Relaxed surfaces of Be3B2O3N2 (R3m)

Miller indices refer to the conventional cell with roughly a = 2.6 Å, c = 32.6 Å. A slab's termination, or an adsorbate's site, needn't be the most stable one. Unless it was free, the lattice is the bulk crystal's, which may come from another functional.

A (11-20) slab (16 B, 24 Be, 16 N and 24 O atoms), relaxed in r2SCAN:
80
Lattice="4.5247 0 0 1.5082 10.8609 0 0 0 22.5631" pbc="T T F"
O 4.491 1.511 6.568
O 3.055 3.795 6.619
Be 0.121 0.024 6.733
O 2.997 10.123 6.694
Be 3.185 2.303 6.76
Be 4.375 4.572 6.817
N 4.586 6.149 6.805
N 1.546 8.184 6.831
B 2.832 8.766 7.038
B 1.339 6.719 7.051
Be 0.758 2.187 7.846
O 2.264 1.588 7.886
O 0.746 3.786 7.912
Be 2.246 4.396 7.894
Be 3.798 10.849 7.91
N 2.287 6.102 8.034
B 3.78 6.578 8.025
B 5.272 8.705 8.025
O 5.291 10.264 7.963
N 3.778 8.237 8.064
Be 0.01 0.011 9.302
O 4.531 1.604 9.261
Be 3.012 2.204 9.278
O 3.007 3.796 9.279
Be 4.525 4.399 9.298
O 3.032 10.284 9.304
N 4.531 6.119 9.357
B 1.509 6.559 9.37
N 1.506 8.253 9.363
B 3.015 8.697 9.372
Be 2.27 0.011 10.617
O 2.267 1.606 10.61
Be 0.749 2.206 10.601
O 0.75 3.8 10.614
Be 2.268 4.399 10.61
N 2.273 6.116 10.635
B 3.781 6.558 10.636
N 3.775 8.251 10.639
B 5.284 8.695 10.637
O 5.289 10.286 10.623
Be 0.008 0.011 11.946
O 3.013 3.8 11.949
N 4.536 6.116 11.929
B 1.519 6.558 11.927
N 1.512 8.251 11.924
B 3.021 8.695 11.927
O 3.027 10.286 11.941
O 4.529 1.606 11.953
Be 3.012 2.206 11.962
Be 4.53 4.399 11.953
N 2.268 6.119 13.206
B 3.771 6.559 13.193
N 3.768 8.253 13.2
B 5.277 8.697 13.191
Be 2.272 0.011 13.261
O 2.268 1.604 13.302
Be 0.75 2.204 13.285
O 0.745 3.796 13.284
Be 2.262 4.399 13.265
O 5.295 10.284 13.259
N 4.55 6.102 14.53
B 1.518 6.578 14.538
N 1.516 8.237 14.499
B 3.009 8.705 14.538
O 3.029 10.264 14.6
O 4.527 1.588 14.677
Be 3.02 2.187 14.717
O 3.008 3.786 14.651
Be 4.508 4.396 14.669
Be 1.536 10.849 14.653
B 3.601 6.719 15.512
B 5.095 8.766 15.525
Be 2.112 4.572 15.746
N 3.809 8.184 15.732
Be 2.384 0.024 15.83
Be 0.923 2.303 15.803
N 2.323 6.149 15.758
O 0.793 3.795 15.944
O 5.259 10.123 15.87
O 2.229 1.511 15.995
